Relaxed surfaces of TmNi4Au (F-43m)

Miller indices refer to the conventional cell with roughly a = 6.9 Å. A slab's termination, or an adsorbate's site, needn't be the most stable one. Unless it was free, the lattice is the bulk crystal's, which may come from another functional.

A (111) slab (2 Au, 8 Ni and 2 Tm atoms), relaxed in RPBE with the first 6 atoms held:
12
Lattice="4.9544 0 0 -2.4772 4.2906 0 0 0 21.8755" pbc="T T F"
Au 2.477 1.43 6.526
Ni 0 2.86 6.923
Tm 0 0 7.399
Ni 2.477 0.005 8.93
Ni 1.243 2.143 8.93
Ni 3.711 2.143 8.93
Au 0 0 10.389
Ni 2.477 1.43 10.928
Tm 0 2.86 11.461
Ni 1.239 0.715 12.878
Ni 3.715 0.715 12.878
Ni 2.477 2.86 12.878

A (111) slab with C added as an adsorbate (2 Au, 1 C, 8 Ni and 2 Tm atoms), relaxed in RPBE with the first 6 atoms held:
13
Lattice="4.9544 0 0 -2.4772 4.2906 0 0 0 21.8755" pbc="T T F"
Au 2.477 1.43 6.526
Ni 0 2.86 6.923
Tm 0 0 7.399
Ni 2.477 0.005 8.93
Ni 1.243 2.143 8.93
Ni 3.711 2.143 8.93
Au 0 0 10.376
Ni 2.477 1.43 10.945
Tm 0 2.86 11.472
Ni 1.284 0.741 13.005
Ni 3.671 0.741 13.005
Ni 2.477 2.809 13.005
C 0 0 13.946

A (111) slab with C added as an adsorbate (2 Au, 1 C, 8 Ni and 2 Tm atoms), relaxed in RPBE with the first 6 atoms held:
13
Lattice="4.9544 0 0 -2.4772 4.2906 0 0 0 21.8755" pbc="T T F"
Au 2.477 1.43 6.526
Ni 0 2.86 6.923
Tm 0 0 7.399
Ni 2.477 0.005 8.93
Ni 1.243 2.143 8.93
Ni 3.711 2.143 8.93
Au 0 0 10.467
Ni 2.477 1.43 10.925
Tm 0 2.861 11.442
Ni 1.196 0.691 12.965
Ni 3.759 0.691 12.965
Ni 2.478 2.91 12.965
C 2.478 1.43 13.944

A (111) slab with O added as an adsorbate (2 Au, 8 Ni, 1 O and 2 Tm atoms), relaxed in RPBE with the first 6 atoms held:
13
Lattice="4.9544 0 0 -2.4772 4.2906 0 0 0 21.8755" pbc="T T F"
Au 2.477 1.43 6.526
Ni 0 2.86 6.923
Tm 0 0 7.399
Ni 2.477 0.005 8.93
Ni 1.243 2.143 8.93
Ni 3.711 2.143 8.93
Au 0 0 10.337
Ni 2.477 1.43 10.975
Tm 0 2.86 11.454
Ni 1.277 0.738 12.992
Ni 3.677 0.738 12.992
Ni 2.477 2.816 12.992
O 0 0 14.048

A (111) slab with O added as an adsorbate (2 Au, 8 Ni, 1 O and 2 Tm atoms), relaxed in RPBE with the first 6 atoms held:
13
Lattice="4.9544 0 0 -2.4772 4.2906 0 0 0 21.8755" pbc="T T F"
Au 2.477 1.43 6.526
Ni 0 2.86 6.923
Tm 0 0 7.399
Ni 2.477 0.005 8.93
Ni 1.243 2.143 8.93
Ni 3.711 2.143 8.93
Au 0 0 10.478
Ni 2.477 1.43 10.901
Tm 0 2.86 11.436
Ni 1.208 0.697 12.945
Ni 3.747 0.697 12.945
Ni 2.477 2.896 12.945
O 2.477 1.43 14.031
